Relaxed structures from a DFT study of an N vacancy near the interface of pseudomorphic Al0.25Ga0.75N on GaN(0001)

They can include metastable forms and reference structures, such as a clean host or a free molecule. Learned potentials proposed many of the starting structures, and made any amorphous part.

A periodic cell (Al20Ga140N159, charge -4, net moment 1 μB), relaxed in r2SCAN:
319
Lattice="12.7344 0 0 0 11.0283 0 0 0 25.7721" pbc="T T T"
N 12.731 7.343 0.65
N 3.179 1.836 0.653
N 6.36 1.834 0.706
N 9.541 1.832 0.663
N 12.727 1.833 0.695
N 1.584 4.588 0.696
N 4.769 4.588 0.697
N 7.949 4.589 0.705
N 11.137 4.587 0.697
N 3.176 7.347 0.696
N 6.36 7.347 0.66
N 9.544 7.348 0.705
N 1.588 10.1 0.706
N 4.767 10.103 0.704
N 7.954 10.102 0.707
N 11.135 10.098 0.708
Ga 1.59 0.918 1.321
Ga 4.762 0.918 1.328
Ga 7.957 0.917 1.332
Ga 11.133 0.916 1.324
Ga 3.176 3.666 1.325
Ga 6.359 3.672 1.339
Ga 9.545 3.666 1.327
Ga 12.728 3.669 1.331
Ga 1.581 6.428 1.324
Ga 4.772 6.43 1.324
Ga 7.948 6.431 1.329
Ga 11.144 6.428 1.323
Ga 3.177 9.182 1.339
Ga 6.36 9.179 1.331
Ga 9.545 9.183 1.343
Ga 12.73 9.174 1.326
N 1.591 0.918 3.28
N 4.77 0.918 3.285
N 7.957 0.918 3.288
N 11.138 0.918 3.283
N 3.181 3.672 3.283
N 6.364 3.674 3.292
N 9.548 3.672 3.284
N 12.732 3.674 3.287
N 1.587 6.432 3.282
N 4.774 6.432 3.282
N 7.954 6.432 3.286
N 11.142 6.432 3.282
N 3.182 9.187 3.291
N 6.364 9.186 3.287
N 9.547 9.188 3.295
N 12.732 9.184 3.284
Ga 3.18 1.836 3.928
Ga 6.364 1.836 3.927
Ga 9.549 1.836 3.929
Ga 12.732 1.836 3.922
Ga 1.589 4.593 3.923
Ga 4.771 4.594 3.925
Ga 7.957 4.594 3.926
Ga 11.14 4.594 3.923
Ga 3.18 7.349 3.925
Ga 9.549 7.349 3.926
Ga 12.732 7.35 3.928
Ga 6.364 7.35 3.929
Ga 1.588 10.108 3.923
Ga 4.773 10.108 3.926
Ga 7.956 10.108 3.929
Ga 11.141 10.108 3.925
N 3.182 1.84 5.883
N 6.367 1.84 5.883
N 9.55 1.84 5.884
N 12.733 1.84 5.879
N 1.591 4.597 5.88
N 4.774 4.597 5.881
N 7.959 4.597 5.882
N 11.141 4.597 5.88
N -0.001 7.355 5.883
N 3.183 7.354 5.881
N 6.367 7.354 5.884
N 9.55 7.354 5.882
N 1.59 10.112 5.879
N 4.775 10.112 5.882
N 7.958 10.112 5.884
N 11.142 10.112 5.881
Ga 1.59 0.921 6.522
Ga 4.775 0.921 6.524
Ga 7.959 0.922 6.526
Ga 11.143 0.921 6.524
Ga -0.001 3.678 6.522
Ga 3.183 3.679 6.522
Ga 6.367 3.678 6.523
Ga 9.551 3.678 6.524
Ga 1.592 6.435 6.522
Ga 4.775 6.436 6.522
Ga 7.96 6.435 6.524
Ga 11.142 6.435 6.523
Ga -0.001 9.194 6.523
Ga 3.182 9.194 6.523
Ga 6.367 9.193 6.525
Ga 9.551 9.193 6.525
N 1.594 0.925 8.477
N 4.78 0.925 8.479
N 7.964 0.925 8.482
N 11.147 0.925 8.479
N 0.004 3.681 8.479
N 3.188 3.681 8.478
N 6.373 3.681 8.481
N 9.556 3.681 8.479
N 1.596 6.44 8.477
N 4.78 6.44 8.476
N 7.964 6.439 8.479
N 11.146 6.439 8.477
N 0.003 9.199 8.479
N 3.186 9.199 8.48
N 6.371 9.197 8.48
N 9.556 9.197 8.483
Ga 0.003 1.843 9.122
Ga 3.185 1.842 9.118
Ga 6.371 1.842 9.121
Ga 9.557 1.844 9.124
Ga 1.596 4.602 9.118
Ga 4.779 4.602 9.117
Ga 7.966 4.601 9.122
Ga 11.146 4.602 9.12
Ga 0.002 7.36 9.115
Ga 3.188 7.359 9.117
Ga 6.372 7.358 9.118
Ga 9.556 7.357 9.122
Ga 1.593 10.118 9.124
Ga 4.78 10.116 9.121
Ga 7.963 10.116 9.123
Ga 11.148 10.118 9.126
N 0.004 1.846 11.075
N 3.185 1.843 11.069
N 6.373 1.844 11.077
N 9.559 1.847 11.078
N 1.6 4.608 11.072
N 4.782 4.607 11.07
N 7.97 4.606 11.077
N 11.146 4.606 11.074
N 0.001 7.366 11.065
N 3.191 7.364 11.07
N 6.374 7.362 11.07
N 9.557 7.36 11.078
N 1.592 10.125 11.08
N 4.783 10.12 11.077
N 7.962 10.12 11.08
N 11.15 10.125 11.083
Ga 1.592 0.935 11.733
Ga 4.778 0.93 11.72
Ga 7.968 0.93 11.723
Ga 11.153 0.934 11.737
Ga 0.005 3.686 11.709
Ga 3.193 3.681 11.709
Ga 6.375 3.686 11.706
Ga 9.561 3.685 11.726
Ga 4.782 6.445 11.715
Ga 7.965 6.444 11.72
Ga 11.151 6.442 11.722
Ga 1.595 6.451 11.707
Ga 0.004 9.199 11.724
Ga 3.186 9.204 11.71
Ga 6.373 9.198 11.72
Ga 9.558 9.2 11.714
N 0.014 3.695 13.645
N 6.381 3.686 13.649
N 4.751 0.949 13.678
N 8.001 0.947 13.68
N 1.618 0.96 13.693
N 11.132 0.959 13.698
N 3.205 3.645 13.656
N 9.567 3.651 13.681
N 1.569 6.481 13.654
N 4.815 6.466 13.67
N 7.938 6.464 13.676
N 11.185 6.461 13.675
N 0.007 9.169 13.68
N 3.187 9.211 13.653
N 6.375 9.165 13.679
N 9.562 9.201 13.658
Al 3.187 1.851 14.288
Ga 6.375 1.85 14.3
Al 9.562 1.851 14.295
Ga 1.613 4.618 14.268
Ga 4.786 4.606 14.29
Ga 7.973 4.605 14.298
Ga 11.168 4.603 14.324
Al 0.008 7.365 14.287
Ga 3.189 7.369 14.294
Al 6.376 7.362 14.283
Ga 9.567 7.359 14.306
Ga 1.594 10.13 14.311
Ga 4.78 10.122 14.3
Ga 7.97 10.118 14.302
Ga 11.153 10.126 14.31
Ga 0.01 1.888 14.358
N 3.185 1.846 16.171
N 9.555 1.843 16.177
N 1.622 4.624 16.179
N 4.83 4.593 16.234
N 7.938 4.587 16.243
N 0.005 7.362 16.169
N 3.201 7.416 16.24
N 6.378 7.363 16.172
N 0.006 1.95 16.327
N 6.373 1.883 16.251
N 11.2 4.58 16.268
N 9.562 7.392 16.254
N 1.621 10.114 16.26
N 4.751 10.105 16.251
N 7.996 10.097 16.254
N 11.118 10.105 16.256
Ga 4.765 0.938 16.862
Ga 7.973 0.931 16.864
Ga 11.148 0.944 16.893
Ga 1.587 0.956 16.905
Ga 3.2 3.684 16.852
Al 6.379 3.688 16.853
Ga 9.567 3.675 16.873
Ga 4.787 6.448 16.851
Ga 7.963 6.442 16.858
Ga 11.165 6.427 16.896
Ga 1.601 6.454 16.862
Ga 0.003 9.185 16.867
Al 3.184 9.21 16.858
Ga 6.37 9.191 16.858
Al 9.56 9.192 16.861
Al 0.091 3.791 17.038
N 6.361 3.679 18.737
N 3.19 9.203 18.742
N 9.53 9.161 18.745
N 1.6 0.933 18.837
N 4.736 0.934 18.814
N 7.966 0.92 18.817
N 11.054 0.869 18.82
N 3.271 3.621 18.788
N 9.446 3.603 18.801
N 7.914 6.45 18.811
N 11.167 6.426 18.831
N 1.59 6.502 18.799
N 4.817 6.461 18.805
N 6.36 9.149 18.812
N 12.727 9.135 18.817
Ga 1.465 4.469 19.17
Al 3.156 1.844 19.401
Al 9.537 1.822 19.408
Ga 6.353 1.851 19.404
Ga 12.621 2.025 19.444
Ga 11.239 4.348 19.351
Ga 4.783 4.596 19.406
Ga 7.937 4.589 19.412
Al -0.001 7.316 19.399
Ga 9.562 7.322 19.412
Ga 3.183 7.363 19.405
Al 6.366 7.352 19.408
Ga 1.58 10.115 19.409
Ga 4.763 10.111 19.41
Ga 7.963 10.094 19.41
Ga 11.127 10.078 19.412
N 3.173 1.823 21.297
N 9.535 1.821 21.306
N 1.519 4.547 21.282
N 6.36 7.346 21.3
N 12.724 7.339 21.295
N 6.355 1.87 21.37
N 4.797 4.572 21.37
N 7.907 4.568 21.377
N 11.153 4.563 21.384
N 3.182 7.378 21.369
N 9.534 7.378 21.376
N 1.62 10.067 21.373
N 4.735 10.082 21.373
N 7.982 10.079 21.374
N 11.095 10.062 21.378
N 12.718 1.823 21.451
Ga 3.14 3.67 21.914
Al 12.716 3.651 21.938
Ga 1.571 6.391 21.91
Ga 11.139 6.409 21.942
Ga 1.586 0.901 21.963
Ga 4.754 0.92 21.962
Ga 7.953 0.915 21.965
Ga 11.121 0.895 21.975
Al 6.351 3.669 21.968
Ga 9.544 3.66 21.956
Ga 4.772 6.427 21.963
Ga 7.944 6.425 21.968
Al 3.174 9.174 21.965
Ga 6.357 9.175 21.967
Al 9.54 9.171 21.969
Ga 12.727 9.162 21.961
N 1.628 0.923 23.934
N 4.733 0.931 23.924
N 7.98 0.929 23.928
N 11.086 0.921 23.942
N 3.17 3.628 23.899
N 9.536 3.623 23.927
N 6.356 3.666 23.863
N 12.727 3.669 23.855
N 1.549 6.438 23.897
N 4.805 6.445 23.924
N 7.913 6.444 23.929
N 11.168 6.447 23.92
N 6.358 9.14 23.927
N 12.727 9.139 23.926
N 3.178 9.179 23.861
N 9.538 9.179 23.865
Al 3.174 1.835 24.522
Ga 6.357 1.834 24.523
Al 9.538 1.828 24.535
Ga 12.726 1.832 24.502
Ga 1.577 4.583 24.507
Ga 4.761 4.582 24.51
Ga 7.946 4.582 24.521
Ga 11.139 4.583 24.506
Ga 3.169 7.341 24.509
Al 6.358 7.343 24.533
Ga 9.546 7.344 24.52
Al 12.73 7.337 24.516
Ga 1.589 10.096 24.522
Ga 4.761 10.099 24.522
Ga 7.954 10.098 24.525
Ga 11.131 10.093 24.525

A periodic cell (Al20Ga140N159, charge -1), relaxed in r2SCAN:
319
Lattice="12.7344 0 0 0 11.0283 0 0 0 25.7721" pbc="T T T"
N 3.175 1.837 0.662
N 6.357 1.835 0.714
N 9.539 1.831 0.676
N 12.724 1.834 0.711
N 1.582 4.59 0.709
N 4.766 4.589 0.705
N 7.946 4.589 0.717
N 11.134 4.588 0.711
N 3.174 7.348 0.703
N 6.358 7.348 0.668
N 9.542 7.348 0.717
N 12.73 7.345 0.662
N 1.585 10.102 0.713
N 4.764 10.104 0.711
N 7.952 10.102 0.716
N 11.133 10.099 0.717
Ga 1.588 0.918 1.327
Ga 4.759 0.918 1.331
Ga 7.953 0.916 1.337
Ga 11.13 0.915 1.332
Ga 3.174 3.667 1.331
Ga 6.355 3.672 1.343
Ga 9.542 3.666 1.333
Ga 12.726 3.671 1.339
Ga 1.58 6.43 1.33
Ga 4.769 6.43 1.327
Ga 7.945 6.431 1.335
Ga 11.142 6.43 1.329
Ga 3.175 9.184 1.341
Ga 6.357 9.18 1.333
Ga 9.542 9.184 1.348
Ga 12.728 9.176 1.332
N 1.59 0.919 3.289
N 4.769 0.918 3.291
N 7.956 0.918 3.296
N 11.137 0.918 3.293
N 3.18 3.672 3.291
N 6.362 3.674 3.299
N 9.546 3.672 3.293
N 12.731 3.674 3.297
N 1.586 6.433 3.291
N 4.773 6.432 3.289
N 7.953 6.433 3.294
N 11.141 6.433 3.291
N 3.18 9.188 3.297
N 6.363 9.187 3.293
N 9.546 9.188 3.303
N 12.73 9.185 3.292
Ga 3.179 1.837 3.929
Ga 6.363 1.836 3.928
Ga 9.547 1.836 3.931
Ga 12.731 1.836 3.925
Ga 1.589 4.594 3.925
Ga 4.771 4.595 3.926
Ga 7.956 4.594 3.927
Ga 11.139 4.594 3.926
Ga 3.18 7.35 3.926
Ga 9.548 7.349 3.928
Ga 6.363 7.351 3.93
Ga 12.731 7.35 3.93
Ga 1.588 10.108 3.924
Ga 4.772 10.108 3.926
Ga 7.954 10.108 3.93
Ga 11.14 10.108 3.928
N 0.001 1.84 5.883
N 3.185 1.84 5.885
N 6.369 1.839 5.885
N 9.552 1.84 5.887
N 1.593 4.597 5.883
N 4.777 4.597 5.884
N 7.961 4.597 5.885
N 11.143 4.597 5.884
N 0.001 7.354 5.886
N 3.185 7.354 5.883
N 6.369 7.354 5.886
N 9.552 7.354 5.885
N 1.592 10.111 5.882
N 4.777 10.111 5.883
N 7.96 10.111 5.887
N 11.144 10.111 5.885
Ga 1.592 0.921 6.52
Ga 4.777 0.921 6.521
Ga 7.961 0.921 6.524
Ga 11.144 0.921 6.523
Ga 0.001 3.678 6.521
Ga 3.185 3.679 6.52
Ga 6.37 3.678 6.521
Ga 9.553 3.678 6.523
Ga 1.594 6.436 6.521
Ga 4.777 6.436 6.52
Ga 7.962 6.435 6.523
Ga 11.143 6.435 6.521
Ga 0.001 9.194 6.522
Ga 3.184 9.194 6.52
Ga 6.369 9.193 6.523
Ga 9.553 9.192 6.524
N 1.596 0.924 8.473
N 4.782 0.924 8.474
N 7.966 0.924 8.479
N 11.148 0.924 8.478
N 0.006 3.681 8.477
N 3.191 3.681 8.474
N 6.376 3.681 8.477
N 9.558 3.68 8.477
N 1.597 6.44 8.474
N 4.782 6.44 8.472
N 7.966 6.438 8.477
N 11.147 6.438 8.475
N 0.004 9.198 8.476
N 3.188 9.199 8.476
N 6.373 9.196 8.476
N 9.557 9.195 8.481
Ga 0.006 1.842 9.117
Ga 3.189 1.841 9.111
Ga 6.374 1.842 9.117
Ga 9.558 1.844 9.121
Ga 1.6 4.602 9.114
Ga 4.784 4.602 9.111
Ga 7.969 4.601 9.119
Ga 11.148 4.601 9.117
Ga 0.004 7.36 9.112
Ga 3.192 7.36 9.111
Ga 6.375 7.358 9.114
Ga 9.558 7.356 9.12
Ga 1.596 10.117 9.118
Ga 4.783 10.116 9.117
Ga 7.965 10.115 9.12
Ga 11.149 10.117 9.122
N 0.009 1.845 11.069
N 3.192 1.841 11.059
N 6.379 1.843 11.07
N 9.563 1.847 11.073
N 1.608 4.608 11.066
N 4.791 4.607 11.061
N 7.978 4.604 11.073
N 11.153 4.605 11.069
N 0.005 7.364 11.06
N 3.198 7.365 11.062
N 6.381 7.361 11.064
N 9.564 7.357 11.074
N 1.597 10.123 11.071
N 4.789 10.12 11.069
N 7.968 10.118 11.073
N 11.154 10.123 11.077
Ga 1.599 0.932 11.721
Ga 4.784 0.929 11.714
Ga 7.972 0.928 11.718
Ga 11.155 0.932 11.727
Ga 0.012 3.685 11.701
Ga 3.203 3.68 11.697
Ga 6.382 3.684 11.701
Ga 9.568 3.684 11.725
Ga 4.789 6.445 11.708
Ga 7.971 6.442 11.717
Ga 11.156 6.438 11.721
Ga 1.602 6.454 11.698
Ga 0.009 9.199 11.719
Ga 3.192 9.205 11.703
Ga 6.378 9.197 11.716
Ga 9.562 9.197 11.71
N 3.218 3.643 13.641
N 0.025 3.693 13.64
N 6.391 3.685 13.642
N 1.577 6.486 13.643
N 3.191 9.215 13.645
N 4.756 0.948 13.669
N 8.004 0.944 13.673
N 1.625 0.957 13.679
N 11.133 0.954 13.686
N 9.579 3.652 13.683
N 4.822 6.466 13.661
N 7.946 6.461 13.672
N 11.191 6.45 13.678
N 0.011 9.168 13.673
N 6.379 9.165 13.671
N 9.565 9.194 13.653
Ga 1.635 4.624 14.236
Ga 6.379 1.848 14.294
Al 9.565 1.847 14.289
Ga 0.014 1.875 14.329
Al 3.193 1.85 14.278
Ga 4.798 4.608 14.282
Ga 7.98 4.603 14.296
Ga 11.18 4.596 14.325
Al 0.013 7.364 14.281
Ga 3.2 7.375 14.284
Al 6.383 7.362 14.279
Ga 9.573 7.354 14.306
Ga 1.598 10.131 14.305
Ga 4.787 10.123 14.295
Ga 7.974 10.114 14.299
Ga 11.155 10.121 14.302
N 1.658 4.64 16.146
N 3.184 1.849 16.166
N 9.554 1.839 16.172
N 6.374 1.881 16.246
N 4.844 4.597 16.227
N 7.953 4.582 16.242
N 0.008 7.36 16.168
N 3.212 7.429 16.231
N 6.387 7.362 16.168
N 4.755 10.109 16.245
N 11.119 10.1 16.248
N 0.006 1.941 16.299
N 11.233 4.559 16.293
N 9.578 7.375 16.258
N 1.619 10.123 16.26
N 8.003 10.089 16.251
Ga 3.223 3.687 16.836
Ga 1.618 6.474 16.838
Ga 4.795 6.454 16.847
Ga 4.766 0.939 16.857
Ga 7.969 0.922 16.86
Ga 11.14 0.935 16.874
Ga 1.583 0.963 16.895
Al 6.387 3.685 16.85
Ga 9.572 3.666 16.87
Al 0.152 3.775 16.913
Ga 7.968 6.437 16.859
Ga 11.178 6.412 16.896
Ga 0.002 9.187 16.863
Al 3.186 9.223 16.855
Ga 6.372 9.19 16.856
Al 9.564 9.18 16.859
N 6.352 3.675 18.736
N 9.539 9.123 18.747
N 3.163 9.242 18.742
N 4.705 0.946 18.809
N 7.948 0.907 18.813
N 11.019 0.853 18.805
N 1.514 1.026 18.844
N 3.233 3.643 18.78
N 9.461 3.597 18.802
N 11.208 6.317 18.844
N 7.919 6.439 18.812
N 1.597 6.524 18.78
N 4.811 6.471 18.801
N 6.351 9.149 18.809
N 12.715 9.132 18.814
Ga 1.485 4.554 19.147
Ga 6.335 1.845 19.409
Al 9.505 1.807 19.413
Al 3.134 1.865 19.405
Ga 4.772 4.605 19.407
Ga 7.929 4.582 19.416
Al 0.004 7.312 19.406
Ga 9.578 7.279 19.418
Ga 3.185 7.392 19.406
Al 6.367 7.352 19.411
Ga 4.756 10.121 19.414
Ga 7.96 10.075 19.413
Ga 11.113 10.063 19.419
Ga 1.549 10.154 19.412
Ga 12.499 1.999 19.47
Ga 11.195 4.301 19.463
N 3.161 1.83 21.297
N 9.524 1.82 21.309
N 1.506 4.549 21.264
N 6.357 7.346 21.302
N 12.719 7.341 21.298
N 12.706 1.839 21.439
N 6.346 1.869 21.371
N 4.787 4.575 21.368
N 7.901 4.565 21.379
N 11.138 4.564 21.43
N 3.174 7.385 21.367
N 9.538 7.371 21.376
N 1.608 10.082 21.37
N 4.729 10.086 21.374
N 7.978 10.075 21.375
N 11.09 10.067 21.382
Ga 3.132 3.676 21.918
Ga 1.569 6.395 21.917
Ga 1.576 0.912 21.969
Ga 4.744 0.923 21.967
Ga 7.941 0.91 21.972
Ga 11.107 0.897 21.99
Al 6.34 3.669 21.972
Ga 9.522 3.652 21.986
Al 12.714 3.66 21.965
Ga 4.767 6.432 21.966
Ga 7.94 6.423 21.974
Ga 11.137 6.419 21.968
Al 3.166 9.183 21.967
Ga 6.351 9.175 21.972
Al 9.535 9.169 21.974
Ga 12.723 9.166 21.968
N 1.618 0.928 23.938
N 4.725 0.933 23.93
N 7.975 0.928 23.935
N 11.084 0.923 23.95
N 3.162 3.633 23.902
N 9.529 3.622 23.947
N 6.349 3.668 23.869
N 12.726 3.67 23.872
N 1.546 6.438 23.902
N 4.799 6.447 23.928
N 7.91 6.444 23.936
N 11.165 6.448 23.937
N 6.353 9.142 23.933
N 12.724 9.14 23.932
N 3.17 9.183 23.864
N 9.535 9.178 23.872
Al 3.168 1.838 24.527
Ga 6.351 1.834 24.528
Al 9.532 1.826 24.548
Ga 12.721 1.833 24.519
Ga 1.576 4.587 24.52
Ga 4.756 4.585 24.514
Ga 7.937 4.584 24.533
Ga 11.134 4.584 24.52
Ga 3.166 7.345 24.512
Al 6.354 7.344 24.538
Ga 9.54 7.345 24.531
Al 12.728 7.339 24.527
Ga 1.584 10.1 24.527
Ga 4.756 10.101 24.525
Ga 7.949 10.097 24.53
Ga 11.126 10.092 24.532

A periodic cell (Al20Ga140N159, charge -1), relaxed in r2SCAN:
319
Lattice="12.7344 0 0 0 11.0283 0 0 0 25.7721" pbc="T T T"
N -0.001 1.849 0.71
N 3.18 1.846 0.662
N 9.552 1.846 0.662
N 6.366 1.851 0.711
N 1.589 4.606 0.711
N 4.777 4.605 0.716
N 7.956 4.605 0.715
N 11.143 4.606 0.71
N -0.001 7.367 0.676
N 3.185 7.367 0.718
N 6.366 7.363 0.669
N 9.548 7.367 0.717
N 1.593 10.122 0.706
N 4.774 10.119 0.713
N 7.959 10.119 0.713
N 11.139 10.122 0.706
Ga 1.595 0.933 1.331
Ga 4.768 0.933 1.33
Ga 7.964 0.933 1.33
Ga 11.137 0.933 1.331
Ga -0.001 3.687 1.339
Ga 3.181 3.679 1.328
Ga 6.366 3.686 1.346
Ga 9.551 3.679 1.328
Ga 1.586 6.446 1.332
Ga 4.78 6.446 1.336
Ga 7.952 6.446 1.335
Ga 11.146 6.446 1.332
Ga 3.181 9.203 1.344
Ga 6.366 9.195 1.334
Ga 9.551 9.203 1.343
Ga 12.733 9.2 1.33
N 1.592 0.925 3.292
N 4.772 0.925 3.291
N 7.96 0.925 3.29
N 11.139 0.925 3.291
N 3.183 3.678 3.29
N 6.366 3.68 3.301
N 9.549 3.678 3.29
N 12.733 3.681 3.297
N 1.589 6.439 3.292
N 4.777 6.439 3.295
N 7.955 6.439 3.294
N 11.143 6.439 3.292
N 3.182 9.196 3.299
N 6.366 9.193 3.293
N 9.55 9.196 3.299
N 12.733 9.194 3.291
Ga -0.001 1.842 3.926
Ga 3.183 1.842 3.93
Ga 6.366 1.841 3.927
Ga 9.549 1.842 3.93
Ga 1.591 4.599 3.925
Ga 4.773 4.599 3.927
Ga 7.959 4.599 3.927
Ga 11.141 4.599 3.925
Ga -0.001 7.356 3.928
Ga 3.182 7.356 3.927
Ga 6.366 7.356 3.933
Ga 9.55 7.356 3.927
Ga 1.59 10.114 3.927
Ga 4.775 10.114 3.927
Ga 7.957 10.114 3.927
Ga 11.142 10.114 3.927
N -0.001 1.836 5.883
N 3.183 1.837 5.885
N 6.366 1.836 5.884
N 9.549 1.837 5.885
N 1.591 4.593 5.883
N 4.774 4.594 5.885
N 7.958 4.594 5.885
N 11.141 4.593 5.883
N -0.001 7.35 5.884
N 3.183 7.35 5.885
N 9.549 7.349 5.884
N 6.366 7.35 5.889
N 1.591 10.107 5.884
N 4.775 10.108 5.884
N 7.957 10.108 5.884
N 11.141 10.107 5.884
Ga 1.591 0.917 6.52
Ga 4.775 0.917 6.521
Ga 7.957 0.917 6.521
Ga 11.141 0.917 6.52
Ga -0.001 3.674 6.52
Ga 3.183 3.675 6.521
Ga 6.366 3.674 6.523
Ga 9.549 3.675 6.521
Ga 1.591 6.43 6.521
Ga 4.774 6.43 6.524
Ga 7.958 6.43 6.524
Ga 11.141 6.43 6.521
Ga -0.001 9.187 6.52
Ga 3.183 9.187 6.521
Ga 6.366 9.188 6.523
Ga 9.549 9.187 6.521
N 1.592 0.91 8.474
N 4.776 0.911 8.475
N 7.956 0.911 8.475
N 11.14 0.91 8.474
N 3.183 3.67 8.474
N 6.366 3.669 8.48
N 9.549 3.67 8.474
N 12.733 3.668 8.476
N 1.591 6.424 8.475
N 4.774 6.424 8.479
N 7.957 6.424 8.479
N 11.141 6.424 8.475
N -0.001 9.179 8.473
N 3.184 9.18 8.477
N 6.366 9.182 8.477
N 9.547 9.18 8.477
Ga -0.001 1.828 9.113
Ga 3.185 1.832 9.111
Ga 6.366 1.829 9.119
Ga 9.547 1.832 9.111
Ga 1.592 4.587 9.116
Ga 4.773 4.587 9.121
Ga 7.959 4.587 9.121
Ga 11.14 4.587 9.116
Ga -0.001 7.34 9.117
Ga 3.182 7.34 9.119
Ga 6.366 7.343 9.117
Ga 9.55 7.34 9.119
Ga 1.59 10.098 9.11
Ga 4.776 10.102 9.117
Ga 7.956 10.102 9.117
Ga 11.142 10.098 9.11
N -0.001 1.818 11.065
N 3.187 1.829 11.06
N 6.366 1.825 11.072
N 9.545 1.829 11.059
N 1.593 4.581 11.068
N 4.771 4.582 11.075
N 7.96 4.582 11.075
N 11.139 4.581 11.068
N -0.001 7.331 11.068
N 3.181 7.331 11.073
N 6.366 7.338 11.068
N 9.55 7.331 11.073
N 1.59 10.089 11.06
N 4.777 10.098 11.07
N 7.955 10.098 11.069
N 11.142 10.089 11.06
Ga 1.6 0.9 11.696
Ga 4.773 0.908 11.715
Ga 7.959 0.908 11.715
Ga 11.131 0.899 11.696
Ga 3.179 3.662 11.722
Ga 6.366 3.664 11.712
Ga 9.552 3.662 11.722
Ga 12.733 3.661 11.7
Ga 1.589 6.413 11.724
Ga 4.776 6.418 11.72
Ga 7.955 6.418 11.72
Ga 11.143 6.413 11.723
Ga -0.001 9.17 11.707
Ga 3.184 9.173 11.701
Ga 6.366 9.175 11.716
Ga 9.548 9.173 11.701
N 1.64 0.905 13.641
N 11.091 0.905 13.641
N 12.732 3.645 13.639
N 3.187 9.165 13.642
N 9.544 9.165 13.641
N 4.745 0.923 13.67
N 7.986 0.923 13.67
N 3.174 3.628 13.68
N 9.557 3.627 13.679
N 6.365 3.664 13.657
N 1.558 6.419 13.682
N 4.807 6.431 13.676
N 7.925 6.43 13.676
N 11.174 6.42 13.681
N 6.365 9.138 13.671
N 12.733 9.13 13.66
Ga 12.733 1.785 14.233
Al 3.182 1.823 14.279
Ga 6.366 1.825 14.299
Al 9.55 1.823 14.278
Ga 1.57 4.561 14.327
Ga 4.768 4.576 14.31
Ga 7.963 4.576 14.31
Ga 11.16 4.561 14.325
Al -0.001 7.33 14.283
Ga 3.182 7.33 14.297
Al 6.366 7.335 14.285
Ga 9.55 7.329 14.296
Ga 1.593 10.084 14.282
Ga 4.772 10.094 14.293
Ga 7.959 10.094 14.293
Ga 11.138 10.083 14.282
N 12.732 1.756 16.144
N 3.181 1.831 16.166
N 9.55 1.831 16.166
N 6.365 1.868 16.249
N -0.001 7.333 16.166
N 6.366 7.341 16.176
N 3.182 7.363 16.243
N 9.549 7.363 16.242
N 11.102 10.05 16.227
N 1.629 10.051 16.227
N 4.743 10.084 16.245
N 7.988 10.083 16.244
N 1.512 4.53 16.297
N 11.216 4.531 16.293
N 4.791 4.56 16.265
N 7.939 4.559 16.264
Ga 1.607 0.88 16.836
Ga 11.123 0.878 16.837
Al 9.545 9.168 16.85
Ga 12.733 9.165 16.849
Ga 4.763 0.922 16.858
Ga 7.968 0.921 16.857
Al 12.728 3.491 16.909
Ga 3.15 3.658 16.896
Al 6.365 3.671 16.864
Ga 9.58 3.657 16.896
Ga 1.575 6.417 16.869
Ga 4.778 6.424 16.862
Ga 7.953 6.424 16.862
Ga 11.157 6.417 16.868
Al 3.186 9.169 16.85
Ga 6.365 9.177 16.857
N 3.204 9.205 18.736
N 9.526 9.199 18.736
N 1.66 0.894 18.78
N 11.065 0.886 18.78
N 4.738 0.974 18.811
N 7.992 0.972 18.81
N 3.069 3.684 18.844
N 6.366 3.7 18.753
N 9.662 3.682 18.844
N 4.812 6.459 18.814
N 7.92 6.457 18.814
N 11.154 6.546 18.8
N 1.583 6.552 18.801
N 6.365 9.168 18.812
N 12.733 9.176 18.801
Ga 12.726 1.953 19.144
Al 3.148 1.866 19.406
Ga 6.365 1.868 19.415
Al 9.581 1.864 19.405
Ga 4.731 4.601 19.417
Ga 8 4.599 19.417
Al 0 7.391 19.409
Ga 3.2 7.384 19.417
Al 6.366 7.36 19.415
Ga 9.534 7.379 19.416
Ga 1.602 10.109 19.407
Ga 4.767 10.136 19.409
Ga 7.965 10.134 19.409
Ga 11.127 10.104 19.408
Ga 1.332 4.705 19.472
Ga 11.408 4.698 19.468
N 3.184 1.861 21.298
N 9.548 1.86 21.297
N 12.733 1.936 21.262
N 0 7.378 21.307
N 6.367 7.37 21.305
N 6.366 1.894 21.375
N 1.576 4.616 21.44
N 4.809 4.595 21.375
N 7.925 4.594 21.375
N 11.16 4.613 21.435
N 3.189 7.418 21.38
N 9.545 7.416 21.379
N 1.623 10.111 21.37
N 4.744 10.113 21.371
N 7.989 10.112 21.37
N 11.109 10.11 21.37
Ga 1.569 0.965 21.918
Ga 11.163 0.964 21.918
Ga 4.762 0.945 21.967
Ga 7.97 0.944 21.967
Al 0.001 3.702 21.964
Ga 3.183 3.691 21.97
Al 6.367 3.696 21.968
Ga 9.552 3.69 21.968
Ga 1.589 6.472 21.99
Ga 4.779 6.454 21.974
Ga 7.953 6.454 21.974
Ga 11.146 6.47 21.987
Ga -0.001 9.208 21.969
Al 3.183 9.218 21.973
Ga 6.366 9.203 21.969
Al 9.55 9.216 21.973
N 1.619 0.961 23.902
N 4.739 0.955 23.93
N 7.993 0.955 23.93
N 11.113 0.961 23.902
N 3.188 3.65 23.939
N 9.545 3.65 23.937
N -0.001 3.687 23.871
N 6.366 3.693 23.867
N 1.556 6.48 23.95
N 4.809 6.469 23.936
N 7.923 6.469 23.935
N 11.177 6.479 23.948
N -0.001 9.169 23.932
N 3.184 9.21 23.87
N 6.366 9.165 23.931
N 9.548 9.209 23.869
Ga -0.001 1.857 24.521
Al 3.177 1.852 24.527
Ga 6.366 1.859 24.524
Al 9.556 1.852 24.527
Ga 1.588 4.608 24.519
Ga 4.778 4.607 24.53
Ga 7.955 4.606 24.529
Ga 11.145 4.608 24.519
Al -0.001 7.375 24.548
Ga 3.184 7.377 24.534
Al 6.366 7.367 24.539
Ga 9.548 7.376 24.533
Ga 1.593 10.133 24.515
Ga 4.772 10.125 24.527
Ga 7.961 10.124 24.527
Ga 11.139 10.133 24.515
